Relaxed structures from a DFT study of these cases:
- pentakis(dimethylamido)tantalum adsorbed on a full inhibitor layer of butanethiol (bound by BuSH → C4H9* + S* + ½ H2; 2.7 per nm²) on bare W(110)
- the reaction Ta(NMe2)5 → Ta(NMe2)4* + NMe2* (Ta(NMe2)5 = pentakis(dimethylamido)tantalum) at a full inhibitor layer of butanethiol (bound by BuSH → C4H9* + S* + ½ H2; 2.7 per nm²) on bare W(110)
- the reaction [S]* + Ta(NMe2)5 → NMe2* + [S]Ta(NMe2)4 (Ta(NMe2)5 = pentakis(dimethylamido)tantalum) at a full inhibitor layer of butanethiol (bound by BuSH → C4H9* + S* + ½ H2; 2.7 per nm²) on bare W(110)
- pentakis(dimethylamido)tantalum adsorbed on a full inhibitor layer of butanethiol (bound by BuSH → C4H9* + S* + ½ H2; 2.7 per nm²), less one molecule per cell, on bare W(110)
- the reaction [S]* + Ta(NMe2)5 → NMe2* + [S]Ta(NMe2)4* (Ta(NMe2)5 = pentakis(dimethylamido)tantalum) at a full inhibitor layer of butanethiol (bound by BuSH → C4H9* + S* + ½ H2; 2.7 per nm²), less one molecule per cell, on bare W(110)
- the reaction Ta(NMe2)5 → Ta(NMe2)4* + NMe2* (Ta(NMe2)5 = pentakis(dimethylamido)tantalum) at a full inhibitor layer of butanethiol (bound by BuSH → C4H9* + S* + ½ H2; 2.7 per nm²), less one molecule per cell, on bare W(110)

They can include metastable forms and reference structures, such as a clean host or a free molecule. Learned potentials proposed many of the starting structures, and made any amorphous part.

A slab (C26H66N5S4TaW84), relaxed in r2SCAN+rVV10 with the first 42 atoms held:
186
Lattice="12.9382 0 0 -5.9863 11.47 0 0 0 30" pbc="T T F"
W 3.862 0.273 6
W 11.586 0.819 6
W 6.373 1.365 6
W 1.159 1.912 6
W 8.883 2.458 6
W 3.669 3.004 6
W -1.545 3.55 6
W 6.179 4.096 6
W 0.965 4.643 6
W 8.69 5.189 6
W 3.476 5.735 6
W -1.738 6.281 6
W 5.986 6.827 6
W 0.772 7.374 6
W 8.497 7.92 6
W 3.283 8.466 6
W -1.931 9.012 6
W 5.793 9.558 6
W 0.579 10.104 6
W -4.635 10.651 6
W 3.09 11.197 6
W 0 0 8.235
W 7.724 0.546 8.235
W 2.51 1.092 8.235
W 10.235 1.639 8.235
W 5.021 2.185 8.235
W -0.193 2.731 8.235
W 7.531 3.277 8.235
W 2.317 3.823 8.235
W 10.042 4.37 8.235
W 4.828 4.916 8.235
W -0.386 5.462 8.235
W 7.338 6.008 8.235
W 2.124 6.554 8.235
W -3.09 7.101 8.235
W 4.635 7.647 8.235
W -0.579 8.193 8.235
W 7.145 8.739 8.235
W 1.931 9.285 8.235
W -3.283 9.832 8.235
W 4.441 10.378 8.235
W -0.772 10.924 8.235
W -1.536 3.537 10.406
W 0.576 10.114 10.446
W 3.873 0.265 10.469
W 11.589 0.819 10.474
W 6.37 1.364 10.469
W 1.163 1.904 10.476
W 8.88 2.451 10.477
W 3.67 2.986 10.494
W 6.185 4.108 10.492
W 0.977 4.636 10.462
W 8.702 5.197 10.46
W 3.472 5.751 10.496
W -1.743 6.285 10.493
W 5.966 6.835 10.463
W 0.769 7.369 10.48
W 8.484 7.916 10.485
W 3.268 8.472 10.461
W -1.945 9.004 10.493
W 5.785 9.558 10.477
W -4.628 10.657 10.499
W 3.091 11.203 10.475
W 7.787 0.517 12.649
W -0.204 2.745 12.613
W 7.551 3.248 12.636
W 10.058 4.311 12.581
W 4.776 4.881 12.648
W -0.432 5.45 12.64
W 7.139 8.754 12.637
W 1.917 9.245 12.605
W 4.459 10.41 12.642
W -0.774 10.926 12.622
W 2.588 1.076 12.685
W 10.27 1.629 12.697
W 5.081 2.206 12.722
W 2.337 3.862 12.651
W 7.319 6.062 12.686
W 2.095 6.555 12.709
W -3.12 7.086 12.728
W 4.626 7.707 12.728
W -0.588 8.265 12.653
W -3.334 9.789 12.738
W -5.945 11.45 12.682
C 9.471 0.376 14.403
C 4.389 0.904 14.412
S 1.371 2.4 14.389
S 8.558 4.746 14.374
S 5.643 6.253 14.435
S -1.372 6.837 14.42
C 2.712 7.914 14.43
C -5.069 9.941 14.438
H 10.537 2.352 14.559
H 5.468 2.879 14.578
H 1.672 5.909 14.552
H 2.235 8.926 14.641
H 8.373 0.236 14.661
H 3.325 0.731 14.697
H -2.801 9.872 14.703
H -5.661 10.865 14.719
H 3.952 10.872 14.734
H -1.085 11.413 14.716
H 3.742 8.046 14.823
H 7.215 9.116 14.821
C 10.027 1.538 15.212
C 4.913 2.075 15.221
C 1.968 6.84 15.2
C -3.792 9.944 15.282
H 0.984 7.217 15.49
H 9.199 2.117 15.635
H 4.069 2.648 15.617
H 11.893 0.669 15.778
H -3.769 7.858 15.794
H -3.7 10.913 15.782
H 6.775 1.234 15.854
H 3.665 5.853 16.089
H -0.88 3.147 16.156
C 11.077 1.219 16.262
C 5.922 1.748 16.311
H 6.815 3.722 16.347
H 1.727 4.275 16.288
C -3.716 8.821 16.311
H 5.49 9.708 16.341
C 2.679 6.216 16.393
H -1.558 8.885 16.52
H 1.459 9.385 16.6
C 11.617 2.487 16.908
H 10.639 0.551 17.013
H 5.459 1.038 17.006
C 6.374 3.004 17.042
C 1.865 5.086 17.006
H 4.211 8.668 16.994
H -4.601 8.889 16.95
H 2.837 7.011 17.129
H 2.556 10.675 17.138
H 5.913 8.234 17.228
C -2.45 8.914 17.151
C 5.203 9.073 17.193
H 0.872 5.429 17.311
H 10.82 3.041 17.41
H 5.53 3.493 17.535
C 1.739 10.021 17.454
H -0.549 2.261 17.647
H -2.428 9.844 17.727
H 0.867 10.654 17.673
H 7.121 2.776 17.805
H 6.81 11.048 17.8
H 2.363 4.674 17.886
H -2.381 8.081 17.854
H 0.782 7.653 18.077
N 5.204 9.835 18.431
N 2.121 9.205 18.594
C 6.503 10.444 18.666
H 9.178 2.012 18.827
H 7.278 9.68 18.823
H 4.216 7.012 18.871
C 1.032 8.311 18.922
H 0.11 8.869 19.157
H 6.938 1.088 19.339
H 10.603 1.203 19.494
H 6.477 11.087 19.545
C 9.543 1.402 19.666
H 2.906 6.201 19.742
Ta 3.708 9.825 19.738
N 8.793 0.17 19.764
H 1.282 7.693 19.783
C 3.826 6.795 19.867
C 7.406 0.421 20.078
H 0.854 10.958 20.1
H 4.558 6.153 20.379
H 9.463 2.021 20.573
N 3.609 8.01 20.62
H 7.289 0.909 21.06
H 6.093 8.931 21.178
N 4.659 10.459 21.428
C 5.791 9.682 21.909
H 2.19 7.22 21.981
C 3.169 7.726 21.965
H 9.359 0.481 22.138
H 6.652 10.337 22.101
C 4.278 11.427 22.432
H 3.877 7.063 22.484
H 3.078 8.649 22.542
H 11.059 0.699 22.6
H 5.56 9.164 22.851
H 4.093 10.941 23.402

A slab (C26H66N5S4TaW84), relaxed in r2SCAN+rVV10 with the first 42 atoms held:
186
Lattice="12.9382 0 0 -5.9863 11.47 0 0 0 30" pbc="T T F"
W 3.862 0.273 6
W 11.586 0.819 6
W 6.373 1.365 6
W 1.159 1.912 6
W 8.883 2.458 6
W 3.669 3.004 6
W -1.545 3.55 6
W 6.179 4.096 6
W 0.965 4.643 6
W 8.69 5.189 6
W 3.476 5.735 6
W -1.738 6.281 6
W 5.986 6.827 6
W 0.772 7.374 6
W 8.497 7.92 6
W 3.283 8.466 6
W -1.931 9.012 6
W 5.793 9.558 6
W 0.579 10.104 6
W -4.635 10.651 6
W 3.09 11.197 6
W 0 0 8.235
W 7.724 0.546 8.235
W 2.51 1.092 8.235
W 10.235 1.639 8.235
W 5.021 2.185 8.235
W -0.193 2.731 8.235
W 7.531 3.277 8.235
W 2.317 3.823 8.235
W 10.042 4.37 8.235
W 4.828 4.916 8.235
W -0.386 5.462 8.235
W 7.338 6.008 8.235
W 2.124 6.554 8.235
W -3.09 7.101 8.235
W 4.635 7.647 8.235
W -0.579 8.193 8.235
W 7.145 8.739 8.235
W 1.931 9.285 8.235
W -3.283 9.832 8.235
W 4.441 10.378 8.235
W -0.772 10.924 8.235
W -1.544 3.549 10.402
W 0.583 10.11 10.44
W 3.88 0.264 10.46
W 11.593 0.821 10.48
W 6.371 1.36 10.465
W 1.162 1.899 10.471
W 8.882 2.453 10.472
W 3.668 2.99 10.498
W 6.18 4.109 10.496
W 0.98 4.634 10.465
W 8.699 5.198 10.463
W 3.47 5.742 10.504
W -1.744 6.287 10.485
W 5.965 6.833 10.466
W 0.771 7.365 10.479
W 8.481 7.92 10.482
W 3.271 8.469 10.461
W -1.942 9.006 10.489
W 5.79 9.569 10.484
W -4.629 10.667 10.507
W 3.098 11.202 10.475
W 7.792 0.51 12.638
W -0.23 2.784 12.589
W 7.547 3.242 12.622
W 10.041 4.328 12.596
W -0.438 5.45 12.638
W 7.142 8.753 12.624
W 1.924 9.237 12.602
W -0.765 10.918 12.616
W 0.079 0.032 12.739
W 2.638 1.076 12.662
W 10.259 1.64 12.688
W 5.091 2.187 12.736
W 2.317 3.824 12.668
W 4.758 4.866 12.657
W 7.324 6.061 12.699
W 2.097 6.548 12.709
W -3.114 7.107 12.706
W 4.629 7.708 12.729
W -0.584 8.261 12.65
W -3.327 9.8 12.733
W 4.477 10.426 12.65
C 9.458 0.392 14.393
S 1.172 2.037 14.362
S 8.495 4.679 14.387
S 5.632 6.253 14.429
S -1.395 6.828 14.417
C 2.714 7.906 14.426
C -5.064 9.915 14.427
C 4.499 0.856 14.452
H 10.514 2.373 14.547
H 1.6 5.931 14.518
H 8.354 0.258 14.646
H 5.609 2.812 14.602
H 2.254 8.926 14.631
H -2.805 9.85 14.715
H 7.252 10.814 14.726
H 3.932 10.89 14.736
H -1.046 11.304 14.676
H 3.458 0.774 14.816
H 3.742 8.02 14.826
H 7.228 9.073 14.789
C 10.008 1.557 15.201
C 1.943 6.842 15.18
C 5.236 1.916 15.251
C -3.798 9.935 15.283
H 0.97 7.245 15.475
H 6.185 1.511 15.616
H 9.178 2.136 15.618
H 11.861 0.673 15.78
H -3.811 7.857 15.822
H -3.713 10.913 15.769
H 3.554 3.05 15.929
H 3.58 5.739 16.037
H -0.885 3.161 16.113
H 1.525 4.286 16.179
C 11.054 1.243 16.254
C -3.744 8.825 16.328
H 5.405 9.741 16.335
C 4.436 2.573 16.367
C 2.619 6.151 16.354
H 1.32 9.422 16.424
H 5.624 4.381 16.484
H -1.589 8.841 16.547
C 11.613 2.515 16.878
C 1.73 5.057 16.929
H 4.064 8.75 16.941
H 10.605 0.595 17.015
H 4.071 1.784 17.037
H -4.634 8.916 16.96
H 2.371 10.75 16.962
C 5.266 3.586 17.141
H 2.822 6.912 17.114
C -2.483 8.906 17.173
C 5.056 9.131 17.182
H 0.766 5.459 17.253
H 5.74 8.273 17.267
C 1.556 10.089 17.266
H 10.827 3.085 17.378
H 0.66 10.709 17.428
H -0.548 2.291 17.612
H 6.142 3.112 17.592
H -2.439 9.85 17.725
H 2.199 4.571 17.787
H 6.692 11.065 17.841
H 4.686 4.048 17.943
H 0.619 7.73 17.909
H -2.437 8.09 17.896
N 1.912 9.315 18.444
N 5.019 9.913 18.407
H 8.996 2.121 18.531
C 6.324 10.483 18.698
C 0.832 8.403 18.754
H 6.735 1.224 18.906
H 4.076 7.139 18.904
H 7.064 9.694 18.901
H -0.106 8.945 18.955
H 10.374 1.342 19.328
C 9.305 1.548 19.418
N 8.544 0.323 19.52
H 1.07 7.802 19.629
Ta 3.453 9.973 19.628
H 6.277 11.138 19.566
C 7.142 0.602 19.719
H 2.709 6.34 19.693
H 0.578 11.146 19.761
C 3.61 6.949 19.872
H 9.165 2.207 20.29
H 4.306 6.333 20.461
N 3.323 8.186 20.565
H 6.963 1.155 20.655
H 5.737 9.14 21.266
N 4.293 10.677 21.348
H 8.952 0.729 21.908
H 1.829 7.419 21.858
C 2.799 7.942 21.887
C 5.391 9.927 21.937
H 6.239 10.592 22.151
C 9.837 0.22 22.281
H 2.655 8.883 22.422
H 10.621 0.97 22.464
H 3.481 7.311 22.477
H 5.101 9.456 22.888
H 3.604 11.248 23.259

A slab (C16H36S4W84), relaxed in r2SCAN+rVV10 with the first 42 atoms held:
140
Lattice="12.9382 0 0 -5.9863 11.47 0 0 0 25" pbc="T T F"
W 3.862 0.273 6
W 11.586 0.819 6
W 6.373 1.365 6
W 1.159 1.912 6
W 8.883 2.458 6
W 3.669 3.004 6
W -1.545 3.55 6
W 6.179 4.096 6
W 0.965 4.643 6
W 8.69 5.189 6
W 3.476 5.735 6
W -1.738 6.281 6
W 5.986 6.827 6
W 0.772 7.374 6
W 8.497 7.92 6
W 3.283 8.466 6
W -1.931 9.012 6
W 5.793 9.558 6
W 0.579 10.104 6
W -4.635 10.651 6
W 3.09 11.197 6
W 0 0 8.235
W 7.724 0.546 8.235
W 2.51 1.092 8.235
W 10.235 1.639 8.235
W 5.021 2.185 8.235
W -0.193 2.731 8.235
W 7.531 3.277 8.235
W 2.317 3.823 8.235
W 10.042 4.37 8.235
W 4.828 4.916 8.235
W -0.386 5.462 8.235
W 7.338 6.008 8.235
W 2.124 6.554 8.235
W -3.09 7.101 8.235
W 4.635 7.647 8.235
W -0.579 8.193 8.235
W 7.145 8.739 8.235
W 1.931 9.285 8.235
W -3.283 9.832 8.235
W 4.441 10.378 8.235
W -0.772 10.924 8.235
W -1.545 3.566 10.43
W 3.872 0.261 10.469
W 11.585 0.829 10.478
W 6.358 1.354 10.466
W 1.159 1.905 10.464
W 8.893 2.464 10.483
W 3.669 2.985 10.49
W 6.184 4.106 10.492
W 0.996 4.631 10.451
W 8.698 5.191 10.484
W 3.482 5.733 10.478
W -1.737 6.278 10.475
W 5.984 6.846 10.485
W 0.776 7.371 10.49
W 8.478 7.931 10.468
W 3.269 8.479 10.462
W -1.915 9.011 10.474
W 5.786 9.558 10.454
W 0.577 10.099 10.47
W -4.632 10.656 10.486
W 3.077 11.196 10.464
W 12.917 0.006 12.62
W 7.768 0.498 12.645
W 10.235 1.64 12.641
W -0.231 2.765 12.627
W 7.502 3.198 12.617
W 2.319 3.894 12.635
W -0.327 5.421 12.627
W -3.108 7.154 12.608
W 4.671 7.702 12.616
W 4.429 10.379 12.637
W -0.808 10.893 12.633
W 2.552 1.07 12.682
W 5.021 2.185 12.738
W 10.058 4.35 12.734
W 4.766 4.89 12.652
W 7.392 6.011 12.723
W 2.079 6.553 12.681
W -0.618 8.213 12.687
W 7.183 8.782 12.716
W 1.933 9.205 12.678
W -3.349 9.786 12.716
S -1.779 6.15 14.339
C 9.498 0.378 14.38
C 4.338 0.866 14.429
S 0.839 1.548 14.384
S 8.312 4.477 14.435
S 5.594 6.379 14.403
H 8.384 0.179 14.591
H 5.42 2.834 14.631
C 1.866 8.035 14.615
H 3.945 10.796 14.581
H 3.289 0.672 14.745
H 2.214 6.957 14.72
C -4.463 9.343 14.678
H 7.332 9.349 14.716
H -1.124 11.365 14.696
H -0.296 8.444 14.926
H 2.725 8.546 15.08
H -4.309 10.356 15.082
C 4.898 2.011 15.263
H 8.74 7.302 15.343
H 11.018 1.48 15.468
C 0.627 8.193 15.507
C 9.967 1.198 15.6
H 9.393 2.129 15.636
H 4.069 2.564 15.712
C -4.018 8.316 15.716
H 6.808 1.206 15.771
H -2.937 8.396 15.871
H 0.377 7.254 16.012
H 1.01 10.243 15.991
C 5.942 1.619 16.3
C 0.777 9.313 16.525
H 6.769 3.603 16.58
H -1.32 9.807 16.768
C 9.816 0.446 16.922
H 5.526 0.812 16.911
H 7.116 8.416 16.876
H 4.378 10.969 16.86
H 8.761 0.186 17.071
C 8.197 8.467 17.052
C 6.36 2.787 17.179
H 1.645 9.093 17.158
C -0.469 9.494 17.38
H -4.541 9.462 17.468
H 8.381 6.394 17.643
H 5.508 3.176 17.742
H 7.124 2.482 17.896
H -0.746 8.557 17.87
H 11.386 1.503 17.974
C 8.609 7.386 18.042
C 10.327 1.268 18.098
H 9.787 2.214 18.176
H -3.254 7.423 18.236
H -0.32 10.246 18.157
H 10.209 0.733 19.042
H 8.092 7.493 18.997

A slab (C26H66N5S4TaW84), relaxed in r2SCAN+rVV10 with the first 42 atoms held:
186
Lattice="12.9382 0 0 -5.9863 11.47 0 0 0 30" pbc="T T F"
W 3.862 0.273 6
W 11.586 0.819 6
W 6.373 1.365 6
W 1.159 1.912 6
W 8.883 2.458 6
W 3.669 3.004 6
W -1.545 3.55 6
W 6.179 4.096 6
W 0.965 4.643 6
W 8.69 5.189 6
W 3.476 5.735 6
W -1.738 6.281 6
W 5.986 6.827 6
W 0.772 7.374 6
W 8.497 7.92 6
W 3.283 8.466 6
W -1.931 9.012 6
W 5.793 9.558 6
W 0.579 10.104 6
W -4.635 10.651 6
W 3.09 11.197 6
W 0 0 8.235
W 7.724 0.546 8.235
W 2.51 1.092 8.235
W 10.235 1.639 8.235
W 5.021 2.185 8.235
W -0.193 2.731 8.235
W 7.531 3.277 8.235
W 2.317 3.823 8.235
W 10.042 4.37 8.235
W 4.828 4.916 8.235
W -0.386 5.462 8.235
W 7.338 6.008 8.235
W 2.124 6.554 8.235
W -3.09 7.101 8.235
W 4.635 7.647 8.235
W -0.579 8.193 8.235
W 7.145 8.739 8.235
W 1.931 9.285 8.235
W -3.283 9.832 8.235
W 4.441 10.378 8.235
W -0.772 10.924 8.235
W -1.544 3.555 10.403
W 5.968 6.837 10.443
W 3.875 0.267 10.457
W 11.592 0.819 10.481
W 6.371 1.357 10.463
W 1.169 1.916 10.474
W 8.887 2.448 10.474
W 3.672 2.992 10.495
W 6.181 4.103 10.488
W 0.988 4.646 10.496
W 8.698 5.184 10.456
W 3.46 5.72 10.508
W -1.741 6.28 10.479
W 0.775 7.377 10.492
W 8.473 7.919 10.48
W 3.245 8.468 10.452
W -1.949 9.011 10.48
W 5.804 9.566 10.476
W 0.581 10.102 10.45
W -4.634 10.661 10.514
W 3.087 11.187 10.466
W 7.778 0.492 12.629
W -0.25 2.784 12.586
W 7.54 3.226 12.642
W 10.038 4.301 12.635
W 4.821 4.891 12.592
W -0.455 5.457 12.633
W 4.62 7.671 12.604
W -0.608 8.263 12.646
W 4.438 10.369 12.61
W -0.79 10.915 12.601
W 0.077 0.03 12.737
W 2.629 1.104 12.663
W 10.256 1.613 12.66
W 5.075 2.193 12.713
W 7.392 5.979 12.691
W -3.105 7.103 12.661
W 7.126 8.695 12.66
W 1.91 9.179 12.706
W -3.358 9.787 12.737
W 2.291 3.848 12.781
W 2.152 6.52 12.819
C 9.489 0.301 14.341
C 4.415 0.866 14.413
S 1.053 1.896 14.376
S 8.448 4.588 14.448
S -1.468 6.866 14.412
S 6.068 7.086 14.407
C -5.031 9.965 14.428
H 8.382 0.12 14.582
N 2.348 5.102 14.582
H 3.957 10.749 14.581
H 3.361 0.717 14.725
H 5.648 2.714 14.675
H -5.6 10.897 14.708
H -1.099 11.334 14.66
H 4.48 4.92 14.844
C 1.918 8.403 14.8
H 7.216 9.182 14.804
H 2.64 9.263 14.767
H -2.807 9.728 14.798
H 10.533 2.15 14.912
H 0.302 4.869 15.045
H 2.59 7.618 15.172
C 5.036 1.955 15.276
C -3.794 9.916 15.327
C 10.044 1.271 15.399
C 3.561 5.173 15.395
C 1.257 5.004 15.549
H 0.092 9.364 15.487
H 11.91 0.302 15.73
H 4.241 2.555 15.717
H 6.795 0.884 15.827
H 3.723 6.168 15.829
H -3.654 10.893 15.804
H 9.203 1.713 15.948
H -4.009 7.86 15.909
C 0.876 8.708 15.881
H -1.057 3.316 16.234
H 1.413 4.136 16.212
H 3.503 4.449 16.22
H -1.72 4.951 16.163
H 1.204 5.906 16.17
H 0.365 7.786 16.179
C 11.069 0.646 16.341
C 5.996 1.435 16.337
C -3.922 8.836 16.398
H 7.129 3.263 16.578
H 4.24 10.125 16.581
H 2.516 1.474 16.765
C -1.583 4.077 16.807
H 1.912 10.343 16.786
H -1.822 8.623 16.851
H 8.073 9.006 16.933
H 5.461 0.706 16.957
H 11.468 1.429 16.991
H 10.361 3.706 17.082
C 1.516 9.372 17.099
C 6.579 2.547 17.195
C 4.568 10.967 17.193
H 2.389 8.788 17.418
C -2.755 8.854 17.368
H 0.566 0.245 17.662
H 3.165 2.834 17.69
H 5.787 3.096 17.716
C 2.656 1.874 17.776
H -1.067 6.522 17.847
H -2.645 9.842 17.829
H 3.723 11.277 17.815
H 5.353 10.591 17.854
H 7.263 2.151 17.951
N -0.816 4.433 17.989
H -0.268 10.216 17.996
H 3.134 6.493 18.141
H 1.385 6.663 18.247
H -2.891 8.127 18.172
H 3.302 1.183 18.337
C 0.572 9.578 18.276
N 1.369 2.03 18.438
C 0.72 0.738 18.629
C -1.213 5.71 18.568
H 0.151 8.631 18.626
C 2.27 6.355 18.802
H -2.266 5.7 18.875
H -0.252 0.857 19.109
Ta 0.642 3.732 19.055
H 1.084 10.049 19.12
N 2.169 4.969 19.218
H 1.345 0.083 19.251
H 4.249 4.637 19.288
H -0.614 5.946 19.465
H 2.391 7.026 19.664
C 3.362 4.531 19.927
H 3.288 3.478 20.212
H -1.988 4.143 20.661
N -0.085 3.267 20.836
H 3.525 5.121 20.838
H 1.655 2.188 21.338
C -1.377 3.618 21.395
H 11.016 2.717 21.703
C 0.721 2.524 21.793
H 0.183 1.632 22.141
H -1.271 4.26 22.28
H 0.967 3.132 22.673

A slab (C18H42NS3W84), relaxed in r2SCAN+rVV10 with the first 42 atoms held:
148
Lattice="12.9382 0 0 -5.9863 11.47 0 0 0 30" pbc="T T F"
W 3.862 0.273 6
W 11.586 0.819 6
W 6.373 1.365 6
W 1.159 1.912 6
W 8.883 2.458 6
W 3.669 3.004 6
W -1.545 3.55 6
W 6.179 4.096 6
W 0.965 4.643 6
W 8.69 5.189 6
W 3.476 5.735 6
W -1.738 6.281 6
W 5.986 6.827 6
W 0.772 7.374 6
W 8.497 7.92 6
W 3.283 8.466 6
W -1.931 9.012 6
W 5.793 9.558 6
W 0.579 10.104 6
W -4.635 10.651 6
W 3.09 11.197 6
W 0 0 8.235
W 7.724 0.546 8.235
W 2.51 1.092 8.235
W 10.235 1.639 8.235
W 5.021 2.185 8.235
W -0.193 2.731 8.235
W 7.531 3.277 8.235
W 2.317 3.823 8.235
W 10.042 4.37 8.235
W 4.828 4.916 8.235
W -0.386 5.462 8.235
W 7.338 6.008 8.235
W 2.124 6.554 8.235
W -3.09 7.101 8.235
W 4.635 7.647 8.235
W -0.579 8.193 8.235
W 7.145 8.739 8.235
W 1.931 9.285 8.235
W -3.283 9.832 8.235
W 4.441 10.378 8.235
W -0.772 10.924 8.235
W -1.558 3.552 10.437
W 0.994 4.629 10.441
W 5.988 6.856 10.449
W 3.873 0.249 10.483
W 11.576 0.828 10.479
W 6.36 1.346 10.461
W 1.17 1.912 10.473
W 8.891 2.466 10.488
W 3.673 2.995 10.493
W 6.179 4.095 10.477
W 8.69 5.194 10.497
W 3.477 5.732 10.483
W -1.74 6.275 10.471
W 0.778 7.366 10.486
W 8.482 7.946 10.469
W 3.284 8.463 10.468
W -1.918 9.016 10.501
W 5.787 9.563 10.466
W 0.578 10.102 10.457
W -4.645 10.644 10.491
W 3.084 11.2 10.468
W 12.911 0.008 12.614
W 7.726 0.504 12.647
W 2.497 1.04 12.619
W -0.235 2.762 12.608
W 7.511 3.227 12.617
W 4.863 4.936 12.587
W -0.327 5.413 12.592
W -3.1 7.162 12.596
W 1.922 9.221 12.611
W 4.435 10.442 12.627
W 10.222 1.662 12.717
W 5.023 2.188 12.72
W 2.326 3.814 12.725
W 10.064 4.397 12.741
W 7.345 6.043 12.67
W 2.143 6.53 12.707
W 4.64 7.685 12.659
W -0.586 8.153 12.666
W 7.144 8.716 12.712
W -0.811 10.904 12.693
W -3.315 9.833 12.845
C 9.4 0.398 14.414
S 1.295 2.208 14.376
C 4.301 3.702 14.407
S 8.257 4.603 14.42
S -1.656 6.313 14.354
C 2.849 7.869 14.409
N -4.815 9.28 14.537
H 10.447 2.385 14.579
H 1.85 5.879 14.649
H 8.298 0.243 14.661
H 5.229 1.663 14.699
H 4.76 4.707 14.66
H 3.921 7.96 14.744
H 2.417 8.89 14.651
C -1.636 10.399 14.729
H 3.9 10.905 14.74
H -5.812 11.187 14.744
H 3.264 3.784 14.797
H -2.646 9.921 14.87
H 8.957 7.4 15.098
H -0.361 8.656 15.097
C 9.92 1.568 15.225
C 5.038 2.657 15.24
C 2.125 6.829 15.249
H -1.796 11.372 15.204
C -5.352 10.379 15.336
H 6.045 3.023 15.453
H 1.145 7.208 15.541
C 8.419 8.236 15.537
H 9.073 2.145 15.609
C -0.667 9.59 15.603
H 0.264 10.165 15.683
H 11.777 0.733 15.873
H -4.575 10.865 15.942
H 7.487 7.848 15.966
H 6.787 10.013 15.994
H -1.034 3.213 16.219
H 3.849 5.918 16.167
C 10.94 1.278 16.313
H 3.421 1.709 16.313
H -3.914 8.658 16.349
C 4.343 2.255 16.54
C 2.873 6.309 16.47
H 1.858 4.389 16.571
H 5.637 0.552 16.905
H -1.88 8.393 16.913
C 11.44 2.56 16.964
C -1.179 9.23 16.997
H 10.48 0.617 17.057
H 4.041 3.17 17.059
H 3.073 7.163 17.128
C 2.065 5.252 17.211
C 5.267 1.435 17.43
H 10.618 3.114 17.425
H -1.75 10.076 17.397
H 1.099 5.654 17.53
H 0.53 8.024 17.57
H 6.135 2.028 17.73
H -0.754 2.351 17.734
C -0.053 8.865 17.954
H 2.588 4.896 18.1
H 0.632 9.706 18.089
H 4.76 1.099 18.335
H -0.432 8.579 18.938

A molecule (C8H24N4STa, net moment 1 μB), relaxed in r2SCAN+rVV10:
38
C8H24N4STa
S -2.344 -0.232 -1.409
Ta -0.35 -0.16 -0.304
C -2.355 1.623 1.438
N -1.338 1.632 0.408
C -1.38 2.868 -0.344
H -2.146 2.413 2.173
H -2.379 0.661 1.943
H -3.346 1.823 1.015
H -0.667 2.84 -1.164
H -1.14 3.712 0.317
H -2.38 3.047 -0.753
C 1.604 -2.325 -0.765
N 0.268 -1.883 -1.138
C -0.343 -2.829 -2.042
H 2.082 -1.613 -0.089
H 2.245 -2.433 -1.651
H 1.572 -3.3 -0.26
H 0.261 -2.954 -2.953
H -1.338 -2.488 -2.327
H -0.432 -3.823 -1.579
C 1.612 0.859 -2.386
N 1.134 0.962 -1.02
C 1.818 2.008 -0.291
H 1.417 1.785 -2.946
H 1.115 0.039 -2.904
H 2.696 0.681 -2.41
H 1.422 2.105 0.721
H 2.893 1.797 -0.216
H 1.711 2.985 -0.786
C 0.176 0 2.718
N -0.225 -0.803 1.583
C -0.604 -2.143 1.994
H 1.067 -0.422 3.203
H 0.409 1.022 2.414
H -0.615 0.05 3.48
H 0.217 -2.634 2.535
H -1.473 -2.121 2.667
H -0.861 -2.751 1.128
